Relaxed structures: P41212 TeO2(100) on P-3m1 TiS2(0001)

3 cells of TeO2(100) on 11 of TiS2(0001), with [011] along [5-4-10]; the film is strained by +3.9% and −2.0% in the plane and −2.4% along its normal. The learned potential PET-MAD placed the film on the substrate, for up to three pairs of terminations. DFT then relaxed up to 6 Å on each side of the interface, with the rest of the substrate held and the rest of the film rigid, and the same atoms of each slab alone.

The interface (96 O, 88 S, 48 Te and 44 Ti atoms), relaxed in r2SCAN+rVV10:
276
Lattice="-1.7061 8.8651 0 -11.9426 -2.955 0 0 0 56" pbc="T T F"
S -10.238 -1.976 7.471
S -11.944 0.979 7.471
S -8.532 0.979 7.471
S -5.12 0.979 7.471
S -1.708 0.979 7.471
S -10.238 3.934 7.471
S -6.826 3.934 7.471
S -3.414 3.934 7.471
S -8.532 6.889 7.471
S -5.12 6.889 7.471
S -1.708 6.889 7.471
Ti -10.242 -0.013 8.882
Ti -6.829 -0.013 8.882
Ti -3.417 -0.013 8.882
Ti -11.947 2.942 8.882
Ti -8.535 2.942 8.882
Ti -5.123 2.942 8.882
Ti -1.711 2.942 8.882
Ti -10.242 5.897 8.882
Ti -6.829 5.897 8.882
Ti -3.417 5.897 8.882
Ti -1.711 8.852 8.882
S -11.944 -0.99 10.286
S -8.532 -0.99 10.286
S -5.12 -0.99 10.286
S -10.238 1.965 10.286
S -6.826 1.965 10.286
S -3.414 1.965 10.286
S -11.944 4.92 10.286
S -8.532 4.92 10.286
S -5.12 4.92 10.286
S -1.708 4.92 10.286
S -3.414 7.875 10.286
S -10.236 -1.97 13.196
S -11.943 0.985 13.196
S -8.53 0.985 13.196
S -5.118 0.985 13.196
S -1.706 0.985 13.196
S -10.236 3.94 13.196
S -6.824 3.94 13.196
S -3.412 3.94 13.196
S -8.53 6.895 13.196
S -5.118 6.895 13.196
S -1.706 6.895 13.196
Ti -10.236 0 14.603
Ti -6.824 0 14.603
Ti -3.412 0 14.603
Ti 0 0 14.603
Ti -11.943 2.955 14.603
Ti -8.53 2.955 14.603
Ti -5.118 2.955 14.603
Ti -1.706 2.955 14.603
Ti -10.236 5.91 14.603
Ti -6.824 5.91 14.603
Ti -3.412 5.91 14.603
S -11.943 -0.985 16.01
S -8.53 -0.985 16.01
S -5.118 -0.985 16.01
S -10.236 1.97 16.01
S -6.824 1.97 16.01
S -3.412 1.97 16.01
S -11.943 4.925 16.01
S -8.53 4.925 16.01
S -5.118 4.925 16.01
S -1.706 4.925 16.01
S -3.412 7.88 16.01
S -10.236 -1.97 18.92
S -11.943 0.985 18.92
S -8.53 0.985 18.92
S -5.118 0.985 18.92
S -1.706 0.985 18.92
S -10.236 3.94 18.92
S -6.824 3.94 18.92
S -3.412 3.94 18.92
S -8.53 6.895 18.92
S -5.118 6.895 18.92
S -1.706 6.895 18.92
Ti -10.236 0 20.327
Ti -6.824 0 20.327
Ti -3.412 0 20.327
Ti 0 0 20.327
Ti -11.943 2.955 20.327
Ti -8.53 2.955 20.327
Ti -5.118 2.955 20.327
Ti -1.706 2.955 20.327
Ti -10.236 5.91 20.327
Ti -6.824 5.91 20.327
Ti -3.412 5.91 20.327
S -11.943 -0.985 21.733
S -8.53 -0.985 21.733
S -5.118 -0.985 21.733
S -10.236 1.97 21.733
S -6.824 1.97 21.733
S -3.412 1.97 21.733
S -11.943 4.925 21.733
S -8.53 4.925 21.733
S -5.118 4.925 21.733
S -1.706 4.925 21.733
S -3.412 7.88 21.733
S -10.23 -1.976 24.624
S -11.945 0.999 24.623
S -8.522 0.988 24.631
S -5.124 0.991 24.645
S -1.716 0.983 24.622
S -10.236 3.94 24.643
S -6.829 3.934 24.633
S -3.426 3.947 24.628
S -8.545 6.911 24.639
S -5.12 6.913 24.622
S -1.701 6.893 24.622
Ti -10.244 0.005 25.997
Ti -3.401 0.013 26.046
Ti -8.524 2.947 26.046
Ti -1.727 2.963 26.011
Ti -6.841 5.923 25.998
Ti -3.413 5.927 26.021
Ti -1.709 8.849 26.023
Ti -6.822 0.013 26.061
Ti -5.122 2.945 26.051
Ti -11.934 2.967 26.05
Ti -10.25 5.904 26.051
S -11.962 -0.994 27.38
S -5.106 -0.981 27.437
S -10.238 1.958 27.447
S -8.527 4.914 27.431
S -1.705 4.929 27.436
S -5.138 4.952 27.41
S -3.407 7.879 27.448
S -8.544 -0.978 27.454
S -6.822 1.974 27.468
S -3.408 1.981 27.457
S -11.947 4.928 27.456
Te -3.817 4.595 30.301
Te -8.38 6.692 30.288
Te -11.122 -0.145 30.358
O -0.981 2.385 30.517
O -10.158 6.218 30.534
O -5.58 4.053 30.55
O -3.847 6.326 30.956
O -6.59 -0.502 31.078
O -3.334 0.959 31.152
O -11.072 1.531 31.153
O -12.482 4.849 31.231
O -7.955 2.83 31.258
O -7.503 5.75 31.711
O -10.389 -1.108 31.836
O -2.955 3.825 31.829
Te -2.302 1.972 32.235
Te -6.887 3.913 32.25
Te -11.437 5.904 32.269
Te -7.957 0.606 32.434
Te -12.497 2.566 32.436
Te -5.104 7.469 32.414
O -6.404 1.451 33.088
O -10.988 3.453 33.133
O -3.549 8.311 33.055
O -5.087 5.933 33.517
O -11.293 -2.646 33.626
O -7.932 -0.934 33.559
O -12.487 1.024 33.551
O -3.873 2.265 33.602
O -8.463 4.276 33.611
O -4.528 -0.514 33.955
O -9.095 1.482 33.96
O -1.709 6.378 33.983
Te -4.991 1.187 34.657
Te -9.557 3.18 34.675
Te -2.168 8.08 34.673
Te -11.223 -0.152 34.788
Te -3.821 4.764 34.793
Te -8.384 6.749 34.779
O -5.437 3.927 35.349
O -0.893 1.962 35.354
O -9.993 5.902 35.351
O -3.326 0.953 35.934
O -7.876 2.923 35.934
O -12.425 4.893 35.934
O -6.585 -0.669 35.973
O -11.134 1.301 35.973
O -3.741 6.226 35.973
O -10.2 -1.161 36.383
O -2.807 3.764 36.383
O -7.357 5.734 36.383
Te -2.212 2.054 36.971
Te -6.762 4.024 36.971
Te -11.311 5.994 36.971
Te -8.024 0.493 37.159
Te -12.573 2.463 37.159
Te -5.18 7.388 37.159
O -6.384 1.302 37.713
O -10.934 3.272 37.713
O -3.541 8.197 37.713
O -11.338 -2.617 38.26
O -8.07 -0.996 38.301
O -12.62 0.974 38.301
O -3.945 2.308 38.26
O -8.494 4.279 38.26
O -5.227 5.899 38.301
O -4.467 -0.504 38.701
O -9.016 1.466 38.701
O -1.623 6.391 38.701
Te -5.053 1.204 39.301
Te -9.603 3.174 39.301
Te -2.21 8.099 39.301
Te -11.184 -0.191 39.493
Te -3.79 4.734 39.493
Te -8.34 6.704 39.493
O -0.896 1.977 40.037
O -5.446 3.947 40.037
O -9.995 5.917 40.037
O -6.585 -0.669 40.632
O -3.326 0.953 40.593
O -11.134 1.301 40.632
O -7.876 2.923 40.593
O -12.425 4.893 40.593
O -3.741 6.226 40.632
O -10.2 -1.161 41.042
O -2.807 3.764 41.042
O -7.357 5.734 41.042
Te -2.212 2.054 41.631
Te -6.762 4.024 41.631
Te -11.311 5.994 41.631
Te -8.024 0.493 41.819
Te -12.573 2.463 41.819
Te -5.18 7.388 41.819
O -6.384 1.302 42.372
O -10.934 3.272 42.372
O -3.541 8.197 42.372
O -11.338 -2.617 42.92
O -3.945 2.308 42.92
O -8.494 4.279 42.92
O -8.07 -0.996 42.96
O -12.62 0.974 42.96
O -5.227 5.899 42.96
O -4.472 -0.529 43.396
O -9.022 1.441 43.396
O -1.629 6.366 43.396
Te -4.996 1.199 44.022
Te -9.546 3.169 44.022
Te -2.153 8.094 44.022
Te -11.242 -0.165 44.146
Te -3.849 4.76 44.146
Te -8.398 6.73 44.146
O -0.855 1.927 44.818
O -5.405 3.897 44.818
O -9.954 5.867 44.818
O -6.645 -0.619 45.267
O -3.372 1.057 45.347
O -11.195 1.351 45.267
O -7.922 3.027 45.347
O -12.471 4.997 45.347
O -3.802 6.276 45.267
O -10.101 -1.077 45.709
O -2.708 3.848 45.709
O -7.257 5.818 45.709
Te -2.219 2.157 46.411
Te -6.768 4.127 46.411
Te -11.318 6.097 46.411
Te -8.041 0.335 46.559
Te -12.59 2.305 46.559
Te -5.197 7.23 46.559
O -6.274 1.172 47.044
O -10.824 3.142 47.044
O -3.431 8.068 47.044
O -8.088 -1.156 47.608
O -12.637 0.814 47.608
O -5.244 5.739 47.608
O -11.295 -2.55 47.848
O -3.902 2.375 47.848
O -8.451 4.345 47.848
O -4.182 -0.485 48.269
O -8.731 1.485 48.269
O -1.338 6.41 48.269
Te -5.089 1.122 48.551
Te -9.639 3.092 48.551
Te -2.245 8.018 48.551

The strained slab of P41212 TeO2(100) alone (96 O and 48 Te atoms), relaxed in r2SCAN+rVV10:
144
Lattice="-1.7061 8.8651 0 -11.9426 -2.955 0 0 0 32" pbc="T T F"
Te -11.215 -0.183 6.867
Te -3.823 4.742 6.867
Te -8.372 6.712 6.867
O -1.062 2.33 7.075
O -5.611 4.299 7.075
O -10.161 6.271 7.075
O -6.585 -0.478 7.642
O -11.135 1.492 7.642
O -3.742 6.417 7.642
O -3.378 0.907 7.836
O -7.928 2.877 7.837
O -12.477 4.847 7.836
O -10.417 -1.099 8.344
O -3.024 3.826 8.344
O -7.573 5.795 8.344
Te -2.337 2.004 8.831
Te -6.887 3.974 8.832
Te -11.437 5.944 8.831
Te -7.942 0.627 9.037
Te -12.491 2.597 9.037
Te -5.098 7.522 9.037
O -6.393 1.474 9.692
O -10.942 3.444 9.692
O -3.549 8.369 9.692
O -7.923 -0.919 10.145
O -12.473 1.051 10.145
O -5.08 5.976 10.145
O -11.267 -2.611 10.219
O -3.874 2.314 10.219
O -8.424 4.284 10.219
O -4.523 -0.476 10.573
O -9.072 1.494 10.573
O -1.679 6.419 10.573
Te -4.989 1.225 11.272
Te -9.539 3.195 11.272
Te -2.146 8.12 11.272
Te -11.213 -0.124 11.388
Te -3.82 4.801 11.388
Te -8.37 6.771 11.388
O -0.88 1.984 11.951
O -5.43 3.954 11.951
O -9.979 5.924 11.951
O -3.316 0.98 12.538
O -7.866 2.95 12.538
O -12.415 4.92 12.538
O -6.574 -0.642 12.577
O -11.124 1.328 12.577
O -3.731 6.253 12.577
O -10.191 -1.134 12.987
O -2.797 3.791 12.987
O -7.347 5.761 12.987
Te -2.202 2.081 13.575
Te -6.752 4.051 13.575
Te -11.301 6.021 13.575
Te -8.014 0.52 13.763
Te -12.563 2.49 13.763
Te -5.17 7.415 13.763
O -6.374 1.329 14.317
O -10.924 3.299 14.317
O -3.531 8.224 14.317
O -11.328 -2.59 14.864
O -8.06 -0.969 14.905
O -12.61 1.001 14.905
O -3.935 2.335 14.864
O -8.484 4.305 14.864
O -5.217 5.926 14.905
O -4.457 -0.477 15.306
O -9.006 1.493 15.306
O -1.613 6.418 15.306
Te -5.043 1.231 15.905
Te -9.593 3.201 15.905
Te -2.2 8.126 15.905
Te -11.173 -0.164 16.097
Te -3.78 4.761 16.097
Te -8.33 6.731 16.097
O -0.886 2.003 16.641
O -5.436 3.974 16.641
O -9.985 5.944 16.641
O -6.574 -0.642 17.236
O -3.316 0.98 17.197
O -11.124 1.328 17.236
O -7.866 2.95 17.197
O -12.415 4.92 17.197
O -3.731 6.253 17.236
O -10.191 -1.134 17.646
O -2.797 3.791 17.646
O -7.347 5.761 17.646
Te -2.202 2.081 18.235
Te -6.752 4.051 18.235
Te -11.301 6.021 18.235
Te -8.014 0.52 18.423
Te -12.563 2.49 18.423
Te -5.17 7.415 18.423
O -6.374 1.329 18.976
O -10.924 3.299 18.976
O -3.531 8.224 18.976
O -11.328 -2.59 19.524
O -3.935 2.335 19.524
O -8.484 4.305 19.524
O -8.06 -0.969 19.564
O -12.61 1.001 19.564
O -5.217 5.926 19.564
O -4.462 -0.502 20
O -9.012 1.468 20
O -1.619 6.393 20
Te -4.986 1.226 20.626
Te -9.536 3.196 20.626
Te -2.143 8.121 20.626
Te -11.232 -0.138 20.75
Te -3.838 4.787 20.75
Te -8.388 6.757 20.75
O -0.845 1.954 21.422
O -5.395 3.924 21.422
O -9.944 5.894 21.422
O -6.635 -0.592 21.871
O -11.185 1.378 21.871
O -3.792 6.303 21.871
O -3.362 1.084 21.951
O -7.912 3.054 21.951
O -12.461 5.024 21.951
O -10.091 -1.05 22.313
O -2.697 3.875 22.313
O -7.247 5.845 22.313
Te -2.209 2.184 23.015
Te -6.758 4.154 23.015
Te -11.308 6.124 23.015
Te -8.031 0.362 23.163
Te -12.58 2.332 23.163
Te -5.187 7.257 23.163
O -6.264 1.199 23.648
O -10.814 3.169 23.648
O -3.421 8.094 23.648
O -8.078 -1.13 24.212
O -12.627 0.841 24.212
O -5.234 5.766 24.212
O -11.285 -2.523 24.452
O -3.892 2.402 24.452
O -8.441 4.372 24.452
O -4.172 -0.458 24.872
O -8.722 1.512 24.872
O -1.328 6.436 24.872
Te -5.079 1.149 25.155
Te -9.629 3.119 25.155
Te -2.236 8.044 25.155
